Relaxed surfaces of Y2ZnS4 (Pnma)

Miller indices refer to the conventional cell with roughly a = 13.5 Å, b = 7.9 Å, c = 6.3 Å. A slab's termination, or an adsorbate's site, needn't be the most stable one. Unless it was free, the lattice is the bulk crystal's, which may come from another functional.

A (101) slab (32 S, 16 Y and 8 Zn atoms), relaxed in r2SCAN with the first 20 atoms held:
56
Lattice="7.8917 0 0 0 14.9162 0 0 0 26.7738" pbc="T T F"
S 1.973 13.206 11.306
S 5.919 13.386 11.615
Y 5.919 3.278 12.022
Y 5.919 10.707 12.082
S 5.919 7.962 12.339
Zn 1.973 5.234 12.359
S 1.973 7.61 12.4
S 4.07 1.4 12.897
S 7.767 1.4 12.897
Zn 5.919 0.027 13.409
Zn 1.973 12.223 13.365
S 0.124 10.851 13.877
S 3.821 10.851 13.877
S 1.973 4.288 14.435
S 5.919 4.64 14.374
Zn 5.919 7.016 14.415
Y 1.973 1.543 14.691
Y 1.973 8.973 14.752
S 1.973 13.781 15.159
S 5.919 13.96 15.468
Zn 1.973 14.642 7.922
S 0.103 13.459 8.141
S 3.842 13.459 8.141
S 5.919 7.257 8.634
S 1.973 6.786 8.681
Zn 5.919 9.459 8.964
Y 1.973 11.81 9.138
S 1.973 1.596 9.257
Y 1.973 4.271 9.315
S 5.919 1.769 9.767
S 4.044 10.184 10.02
S 7.793 10.184 10.02
Y 4.026 0.048 10.444
Y 7.812 0.048 10.444
Y 0.025 7.455 10.445
Y 3.921 7.455 10.445
S 0.096 4.754 11.018
S 3.85 4.754 11.018
S 4.042 7.497 15.755
S 7.795 7.497 15.755
Y 3.971 4.795 16.329
Y 7.867 4.795 16.329
Y 0.08 12.202 16.33
Y 3.866 12.202 16.33
S 0.098 2.066 16.754
S 3.847 2.066 16.754
S 1.973 10.481 17.007
Y 5.919 7.98 17.459
S 5.919 10.655 17.517
Y 5.919 0.441 17.636
Zn 1.973 2.791 17.81
S 1.973 4.993 18.14
S 5.919 5.464 18.093
S 4.049 13.707 18.633
S 7.788 13.707 18.633
Zn 5.919 12.524 18.852

A (101) slab (32 S, 16 Y and 8 Zn atoms), relaxed in r2SCAN with the first 21 atoms held:
56
Lattice="7.8917 0 0 0 14.9162 0 0 0 26.2612" pbc="T T F"
S 0.124 4.745 10.978
S 3.821 4.745 10.978
S 1.973 13.206 11.306
S 5.919 13.386 11.615
Y 5.919 3.278 12.022
Y 5.919 10.707 12.082
S 5.919 7.962 12.339
Zn 1.973 5.234 12.359
S 1.973 7.61 12.4
S 4.07 1.4 12.897
S 7.767 1.4 12.897
Zn 5.919 0.027 13.409
Zn 1.973 12.223 13.365
S 0.124 10.851 13.877
S 3.821 10.851 13.877
S 1.973 4.288 14.435
S 5.919 4.64 14.374
Zn 5.919 7.016 14.415
Y 1.973 1.543 14.691
Y 1.973 8.973 14.752
S 1.973 13.781 15.159
Zn 5.919 3.898 7.729
Zn 1.973 14.656 7.927
S 0.106 13.464 8.14
S 3.84 13.464 8.14
S 5.919 7.276 8.632
S 1.973 6.833 8.67
Zn 5.919 9.477 8.976
Y 1.973 11.809 9.132
Y 1.973 4.296 9.223
S 1.973 1.601 9.272
S 5.919 1.756 9.774
S 4.041 10.193 10.032
S 7.797 10.193 10.032
Y 4.017 0.031 10.448
Y 7.82 0.031 10.448
Y 0.026 7.456 10.443
Y 3.919 7.456 10.443
S 5.919 13.774 15.319
S 4.03 7.478 15.742
S 7.807 7.478 15.742
Y 3.974 4.818 16.321
Y 7.864 4.818 16.321
Y 0.002 12.092 16.322
Y 3.944 12.092 16.322
S 0.16 2.058 16.784
S 3.786 2.058 16.784
S 1.973 10.489 17.04
S 5.919 10.544 17.238
Y 5.919 0.537 17.298
Y 5.919 7.991 17.455
Zn 1.973 2.863 17.876
S 1.973 5.047 18.147
S 5.919 5.417 18.07
S 4.862 13.524 18.72
S 6.976 13.524 18.72

A (121) slab (64 S, 32 Y and 16 Zn atoms), relaxed in r2SCAN:
112
Lattice="14.8773 0 0 5.3456 13.9254 0 0 0 28.6405" pbc="T T F"
S 9.143 3.824 7.949
S 17.431 13.764 8.101
S 7.908 0.672 8.282
S 15.414 2.358 8.532
S 18.433 9.676 8.691
S 11.24 10.086 8.794
S 14.864 10.691 9.028
Y 12.804 12.215 9.137
Y 10.315 1.522 9.18
Zn 13.755 0.891 9.284
Zn 7.49 2.726 9.316
S 7.379 10.98 9.288
Zn 17.716 7.708 9.515
Y 5.896 8.748 9.482
Y 13.322 8.616 9.572
S 4.633 6.343 9.717
Y 2.784 1.95 9.774
S 12.29 6.106 9.758
Y 9.756 5.27 9.949
Y 17.239 11.769 9.911
S 15.598 7.051 9.981
S 8.35 7.534 9.955
Zn 9.275 9.833 9.966
Y 14.514 4.412 10.237
S 5.358 2.639 10.375
S 12.528 2.647 10.496
S 19.486 13.097 11.012
S 9.021 3.071 11.179
S 2.028 3.81 11.362
S 15.81 13.688 11.351
S 12.069 12.756 11.569
S 2.929 0.21 11.717
Y 6.902 11.739 11.797
Y 4.497 4.833 11.909
Zn 12.303 6.583 12.14
S 5.753 9.25 12.083
S 13.044 8.83 12.194
S 16.886 10.078 12.338
S 9.271 10.252 12.337
Y 12.686 0.899 12.525
Y 8.027 7.852 12.647
Y 5.43 0.939 12.686
Y 15.511 7.74 12.675
Zn 14.026 13.483 12.746
S 14.132 5.358 12.857
Zn 2.195 2.105 13.033
S 6.84 5.376 13.105
S 10.256 6.29 13.156
Zn 3.816 8.881 13.231
S 3.021 6.658 13.304
Y 11.658 10.859 13.497
Y 9.055 3.801 13.724
S 7.794 1.436 13.908
S 15.017 1.7 13.894
S 4.123 2.873 14.04
S 11.544 2.826 14.172
S 14.024 11.903 14.469
S 6.568 11.856 14.6
S 10.551 13.029 14.746
S 17.774 13.293 14.733
Y 16.513 10.928 14.917
Y 13.91 3.87 15.143
S 7.67 8.071 15.336
Zn 6.875 5.848 15.41
S 15.312 8.439 15.484
S 3.851 9.353 15.536
Zn 8.496 12.624 15.607
S 11.436 9.371 15.784
Zn 11.542 1.246 15.894
Y 2.664 6.877 15.993
Y 10.057 6.989 15.965
Y 20.139 13.79 15.955
Y 12.882 13.829 16.116
S 16.298 4.477 16.303
S 8.683 4.65 16.303
S 12.525 5.899 16.447
Zn 13.265 8.146 16.501
S 4.939 5.479 16.558
Y 6.194 9.896 16.731
Y 3.789 2.989 16.844
S 2.416 0.593 16.923
S 13.5 1.973 17.072
S 9.758 1.041 17.289
S 8.663 10.919 17.278
S 16.547 11.658 17.462
S 6.082 1.632 17.628
S 13.041 12.082 18.144
S 5.333 12.09 18.265
Y 11.055 10.316 18.404
Y 8.329 2.96 18.729
Zn 16.294 4.896 18.674
S 17.218 7.195 18.685
S 9.971 7.678 18.66
Y 15.812 9.459 18.692
S 6.058 8.386 18.924
S 13.279 8.623 18.882
Y 7.908 12.779 18.867
Y 12.246 6.113 19.068
Zn 7.852 7.02 19.125
Y 4.795 5.981 19.159
Zn 18.078 12.003 19.324
S 3.312 3.749 19.352
Zn 11.813 13.838 19.356
Y 12.764 2.514 19.504
Y 15.254 13.207 19.46
S 10.704 4.038 19.613
S 14.328 4.642 19.846
S 7.136 5.052 19.949
S 10.155 12.371 20.109
S 12.315 0.131 20.358
S 8.138 0.965 20.539
S 16.426 10.904 20.692

A (001) slab (32 S, 16 Y and 8 Zn atoms), relaxed in r2SCAN:
56
Lattice="7.8917 0 0 0 13.5177 0 0 0 29.9549" pbc="T T F"
Zn 5.919 7.963 8.034
S 5.919 5.767 8.55
S 4.064 9.058 8.712
S 7.774 9.058 8.712
S 1.973 5.234 8.901
Y 0.029 6.707 10.057
Y 3.917 6.707 10.057
Y 5.919 10.031 10.346
Y 1.973 3.445 10.733
Zn 1.973 12.153 11.026
S 1.973 0.871 11.486
S 5.919 7.786 11.697
S 1.973 7.784 11.782
S 0.073 11.255 11.796
S 3.873 11.255 11.796
S 5.919 1.338 11.932
S 0.099 4.664 12.018
S 3.847 4.664 12.018
Zn 1.973 5.818 12.994
Y 4.009 0.094 13.295
Y 7.828 0.094 13.295
Y 5.919 3.553 13.449
Y 1.973 9.899 13.424
Zn 5.919 7.877 13.965
S 1.973 12.39 14.69
S 5.919 12.547 14.882
S 4.054 2.237 15.002
S 7.784 2.237 15.002
S 4.054 8.996 14.952
S 7.784 8.996 14.952
S 5.919 5.788 15.073
S 1.973 5.631 15.264
Zn 5.919 1.118 15.99
Y 1.973 3.14 16.531
Y 5.919 10.312 16.506
Y 4.009 6.853 16.66
Y 7.828 6.853 16.66
Zn 1.973 12.577 16.961
S 0.099 11.423 17.937
S 3.847 11.423 17.937
S 5.919 8.096 18.023
S 1.973 1.025 18.173
S 0.073 4.496 18.159
S 3.873 4.496 18.159
S 5.919 1.027 18.258
S 1.973 7.63 18.468
Zn 1.973 5.395 18.929
Y 1.973 10.204 19.222
Y 5.919 3.272 19.609
Y 0.029 13.466 19.898
Y 3.917 13.466 19.898
S 1.973 11.993 21.054
S 4.064 2.299 21.242
S 7.774 2.299 21.242
S 5.919 12.525 21.405
Zn 5.919 1.204 21.921

A (111) slab (48 S, 24 Y and 12 Zn atoms), relaxed in r2SCAN with the first 40 atoms held:
84
Lattice="10.1016 0 0 3.9364 14.3874 0 0 0 30.0714" pbc="T T F"
S 2.87 3.43 12.337
S 8.524 14.123 12.279
S 11.546 7.179 12.449
Zn 12.15 9.477 12.482
S 10.054 10.558 12.517
Y 7.019 0.843 12.807
Y 8.987 8.037 12.807
S 7.92 5.516 13.097
Zn 5.824 6.597 13.131
S 6.428 8.895 13.164
S 9.451 1.951 13.335
S 5.003 12.644 13.277
Zn 7.1 13.494 13.946
S 2.841 9.768 14.685
S 6.147 2.533 14.797
S 4.4 6.006 14.813
S 11.479 13.501 14.843
Y 3.53 3.398 15.021
Y 0 0 15.121
Y 1.968 7.194 15.121
Y 5.457 10.573 15.07
Y 8.581 3.814 15.172
Y 10.508 10.99 15.222
S 2.559 0.887 15.399
S 9.638 8.382 15.429
S 7.891 11.854 15.445
S 11.197 4.62 15.557
Zn 6.939 0.894 16.296
S 4.587 12.436 16.907
S 9.035 1.743 16.965
S 7.61 5.493 17.078
Zn 8.214 7.791 17.111
S 6.118 8.871 17.145
Y 5.051 6.35 17.435
Y 7.019 13.544 17.435
S 3.984 3.829 17.726
Zn 1.888 4.91 17.76
S 2.492 7.208 17.793
S 11.168 10.957 17.906
S 5.514 0.264 17.964
S 8.482 1.709 7.56
Y 10.668 2.493 8.509
S 3.021 3.655 8.646
S 9.033 14.271 8.678
Zn 7.203 0.828 9.178
S 6.715 11.446 9.991
S 8.231 7.676 10.2
S 1.362 0.727 10.275
Y 3.997 1.69 10.254
S 10.025 4.29 10.317
Y 9.249 12.375 10.493
Y 7.437 5.153 10.565
Y 2.463 5.326 10.647
Y 5.914 8.985 10.592
S 3.429 10.019 10.71
Y 4.334 12.519 10.742
S 6.477 2.619 10.8
S 11.846 13.519 10.79
S 4.984 6.346 10.89
Zn 0.806 2.531 11.711
Zn 13.289 11.811 18.677
S 2.182 0.865 19.389
S 10.532 4.287 19.38
S 8.939 8.208 19.362
Y 11.698 8.789 19.613
S 7.639 11.791 19.57
Y 9.613 1.623 19.716
Y 6.371 9.393 19.662
Y 10.253 12.928 19.703
Y 8.17 5.609 19.831
Y 4.609 2.201 19.946
S 7.21 3.003 20.112
S 5.696 6.781 20.086
S 3.88 10.096 20.093
S 12.729 13.525 20.134
Zn 7.194 13.741 20.689
Zn 3.866 6.028 21.171
S 5.138 0.089 21.602
S 1.995 7.148 21.673
S 3.718 3.88 21.818
Y 11.219 4.561 21.929
Zn 8.296 3.376 22.103
S 10.124 2.111 22.325
S 8.732 5.55 22.438

A (201) slab (48 S, 24 Y and 12 Zn atoms), relaxed in r2SCAN with the first 33 atoms held:
84
Lattice="7.8917 0 0 0 18.4874 0 0 0 29.2111" pbc="T T F"
S 1.973 6.093 12.261
S 1.973 15.263 12.34
S 5.919 15.616 12.391
S 5.919 6.168 12.61
Y 1.973 8.784 12.644
Y 0 4.302 12.82
Y 3.946 4.302 12.82
S 1.973 2.435 13.029
Y 5.919 18.307 12.995
S 1.973 11.475 13.249
S 5.919 11.828 13.3
S 5.919 2.511 13.379
Zn 5.919 14.075 14.073
Zn 1.973 0.864 14.683
S 0.124 8.676 14.713
S 3.821 8.676 14.713
S 0.124 17.888 14.747
S 3.821 17.888 14.747
Y 1.973 15.831 14.998
Y 0 11.395 15.125
Y 3.946 11.395 15.125
Y 5.919 6.958 15.252
S 4.07 4.901 15.503
S 7.767 4.901 15.503
S 4.07 14.113 15.537
S 7.767 14.113 15.537
Zn 5.919 3.438 15.567
Zn 1.973 8.714 16.177
S 1.973 1.791 16.872
S 1.973 10.961 16.95
S 5.919 11.315 17.001
S 5.919 1.866 17.221
Y 1.973 4.483 17.255
S 1.973 10.363 7.501
S 5.919 1.659 7.699
S 5.919 10.392 8.023
S 1.973 6.799 8.26
Y 0.044 8.683 8.338
Y 3.902 8.683 8.338
Y 1.973 12.88 8.468
S 5.919 6.739 8.572
S 1.973 15.494 8.564
S 5.919 16.19 8.67
Y 5.919 3.9 8.768
Zn 5.919 18.457 9.191
Zn 1.973 5.376 10
S 0.241 3.719 10.158
S 3.704 3.719 10.158
S 0.078 12.923 10.237
S 3.868 12.923 10.237
Y 3.962 15.749 10.394
Y 7.875 15.749 10.394
Y 1.973 1.559 10.549
Y 5.919 11.17 10.622
Zn 5.919 7.585 10.807
S 4.089 9.094 10.934
S 7.748 9.094 10.934
S 4.077 18.466 10.886
S 7.761 18.466 10.886
Zn 1.973 13.093 11.686
Y 0.025 18.464 17.481
Y 3.921 18.464 17.481
Y 5.919 13.937 17.725
S 1.973 16.613 17.671
S 1.973 7.162 17.801
S 5.919 7.539 17.988
S 5.919 16.686 18.025
Zn 1.973 14.67 18.825
Zn 5.919 9.94 18.875
S 0.057 4.479 19.381
S 3.889 4.479 19.381
S 0.132 13.547 19.403
S 3.814 13.547 19.403
Y 1.973 11.55 19.518
Y 5.919 2.571 19.711
Y 0.118 7.334 19.662
Y 3.828 7.334 19.662
Zn 5.919 17.949 19.94
S 4.06 0.699 20.126
S 7.777 0.699 20.126
S 4.006 9.854 20.186
S 7.831 9.854 20.186
Zn 1.973 4.788 20.554
S 1.973 6.78 21.553

A (310) slab (96 S, 48 Y and 24 Zn atoms), relaxed in r2SCAN:
168
Lattice="12.6118 0 0 6.3059 27.2623 0 0 0 27.424" pbc="T T F"
S 13.932 9.005 7.58
S 5.228 18.294 7.711
S 1.697 1.946 7.784
S 4.493 5.042 7.826
S 4.692 11.638 7.772
S 14.553 15.89 7.879
S 7.559 23.024 7.865
S 10.97 24.915 7.945
Y 3.074 7.296 8.184
Y 6.397 20.63 8.24
Y 9.294 26.948 8.197
Zn 15.715 17.795 8.261
Y 3.301 13.614 8.53
Zn 9.71 23.087 8.506
S 14.377 19.241 9.398
Y 3.105 3.537 9.514
Zn 0.393 1.31 9.612
S 10.727 1.434 9.557
S 8.106 19.325 9.633
S 7.974 5.745 9.722
Zn 5.693 5.788 9.708
Y 12.816 9.868 9.7
Y 6.013 10.552 9.686
S 11.036 21.771 9.742
S 17.318 21.858 9.722
S 4.479 1.125 9.811
Y 12.965 16.994 9.8
S 14.16 26.057 9.783
S 1.696 5.858 9.944
S 10.908 8.001 9.904
S 14.087 12.349 9.907
S 7.86 12.449 9.863
S 11.113 15.088 9.874
S 4.779 8.013 10.025
S 4.941 15.056 10.009
Y 6.374 17.344 9.961
S 7.622 26.304 10.044
Y 12.374 24.059 10.126
Y 9.312 3.575 10.165
Y 6.437 23.819 10.207
Zn 6.555 0.49 10.315
Zn 12.186 6.305 10.441
Y 15.735 20.385 11.363
Y 9.527 0.024 11.54
S 1.431 2.4 11.467
S 7.667 2.095 11.578
S 4.673 4.605 11.562
S 7.734 9.306 11.617
S 11.197 11.288 11.567
Zn 8.908 11.362 11.596
Y 9.655 20.361 11.597
S 10.969 4.825 11.734
Y 12.445 13.676 11.678
Zn 10.191 16.113 11.728
S 14.135 22.625 11.739
Y 9.201 7.093 11.795
S 14.288 9.177 11.819
Zn 15.181 11.371 11.78
S 4.844 11.601 11.819
Y 6.597 13.75 11.786
S 11.303 18.196 11.767
S 14.176 15.89 11.889
Zn 3.845 16.007 11.898
S 7.883 16.155 11.858
S 4.788 18.194 11.901
S 8.021 22.642 11.906
S 17.4 25.132 11.886
Y 2.944 0.248 11.992
S 10.959 25.312 11.973
Y 3.244 6.879 12.076
Y 12.501 3.33 13.482
Y 6.18 3.428 13.54
S 17.229 21.607 13.468
S 8.102 12.445 13.602
S 14.102 12.458 13.552
S 14.268 19.418 13.551
Zn 13.163 21.5 13.566
Y 15.697 23.885 13.596
S 10.927 1.09 13.689
S 1.424 5.616 13.727
Y 12.515 10.229 13.692
Y 6.403 10.33 13.732
S 4.882 14.944 13.697
S 11.074 14.993 13.67
S 7.99 19.469 13.735
Zn 6.891 21.528 13.661
S 14.324 26.235 13.67
S 7.844 5.566 13.754
S 10.815 8.115 13.822
S 10.9 21.587 13.754
Y 9.527 23.937 13.828
Zn 18.332 26.293 13.763
S 4.65 1.142 13.873
S 4.815 8.102 13.872
Y 12.737 17.131 13.884
Y 6.417 17.23 13.942
Zn 12.061 26.322 13.858
S 7.994 26.215 13.956
Y 15.674 13.68 15.348
Y 15.974 20.312 15.432
S 1.518 2.366 15.523
Zn 2.461 4.552 15.526
S 4.742 4.67 15.535
S 14.265 22.51 15.451
S 7.823 22.69 15.538
S 17.203 25.179 15.518
S 11.035 4.404 15.566
Y 12.321 6.809 15.638
S 14.074 8.958 15.605
Zn 3.736 9.189 15.644
S 4.629 11.383 15.605
Y 9.717 13.467 15.629
S 7.614 2.364 15.657
Zn 8.727 4.446 15.696
Y 6.473 6.883 15.746
S 7.948 15.734 15.69
S 11.089 25.197 15.685
Y 9.263 0.199 15.827
Zn 10.01 9.198 15.828
S 11.184 11.254 15.807
S 11.25 18.465 15.846
S 7.721 9.272 15.857
S 14.244 15.955 15.862
Y 9.391 20.536 15.884
S 4.875 18.159 15.957
Y 3.182 0.175 16.061
Zn 6.731 14.255 16.983
Zn 12.363 20.069 17.109
Y 6.175 24.003 17.217
Y 9.606 16.985 17.259
Y 12.85 23.763 17.298
S 1.365 5.504 17.415
S 14.139 12.547 17.399
S 4.99 21.517 17.38
Y 12.544 3.216 17.463
S 4.831 8.211 17.517
S 8.01 12.559 17.52
S 4.61 14.702 17.48
Y 5.953 3.566 17.624
S 7.804 5.471 17.55
S 11.058 8.11 17.561
S 14.439 19.435 17.613
S 11.064 21.765 17.641
Y 12.905 10.008 17.738
Y 6.102 10.692 17.724
S 10.943 14.815 17.702
Zn 13.225 14.772 17.716
S 7.905 25.964 17.702
S 14.187 26.051 17.682
S 10.812 1.235 17.791
Zn 5.913 19.249 17.812
Y 15.812 17.022 17.91
S 8.191 19.126 17.867
S 4.541 1.319 18.026
Y 3.005 6.946 18.894
Zn 15.513 24.735 18.918
Zn 3.203 2.764 19.163
Y 3.232 13.264 19.24
Y 15.93 20.874 19.227
Y 18.827 27.191 19.184
S 4.365 4.669 19.545
S 14.253 22.907 19.479
S 14.425 15.518 19.598
S 4.609 18.614 19.64
S 17.665 24.798 19.559
S 1.078 2.266 19.713
S 14.226 8.922 19.652
S 4.986 11.555 19.844
